Relaxed structures: ZrIrBi

In ZrIrBi, every Bi atom was replaced by P, As or Sb. Each began in the structure of ZrIrBi, and the atoms and the lattice relaxed within its symmetry.

ZrIrBi (F-43m), relaxed in LDA (GPAW):
{"group": "F-43m", "cell": {"a": 6.346}, "sites": [["Bi", "4b", 0, 0, 0.5], ["Ir", "4c", 0.25, 0.25, 0.25], ["Zr", "4a", 0, 0, 0]]}

ZrIrP (F-43m), relaxed in LDA (GPAW):
{"group": "F-43m", "cell": {"a": 5.93}, "sites": [["Ir", "4c", 0.25, 0.25, 0.25], ["P", "4b", 0, 0, 0.5], ["Zr", "4a", 0, 0, 0]]}

ZrIrSb (F-43m), relaxed in LDA (GPAW):
{"group": "F-43m", "cell": {"a": 6.236}, "sites": [["Ir", "4c", 0.25, 0.25, 0.25], ["Sb", "4b", 0, 0, 0.5], ["Zr", "4a", 0, 0, 0]]}

ZrIrSb (F-43m), held on the lattice of ZrIrBi, relaxed in r2SCAN (VASP):
{"group": "F-43m", "cell": {"a": 6.447}, "sites": [["Ir", "4c", 0.25, 0.25, 0.25], ["Sb", "4b", 0, 0, 0.5], ["Zr", "4a", 0, 0, 0]]}

ZrIrSb (F-43m), held on the lattice of ZrIrBi, relaxed in PBEsol (VASP):
{"group": "F-43m", "cell": {"a": 6.405}, "sites": [["Ir", "4c", 0.25, 0.25, 0.25], ["Sb", "4b", 0, 0, 0.5], ["Zr", "4a", 0, 0, 0]]}

ZrIrSb (F-43m), held on the lattice of ZrIrBi, relaxed in LDA (GPAW):
{"group": "F-43m", "cell": {"a": 6.346}, "sites": [["Ir", "4c", 0.25, 0.25, 0.25], ["Sb", "4b", 0, 0, 0.5], ["Zr", "4a", 0, 0, 0]]}
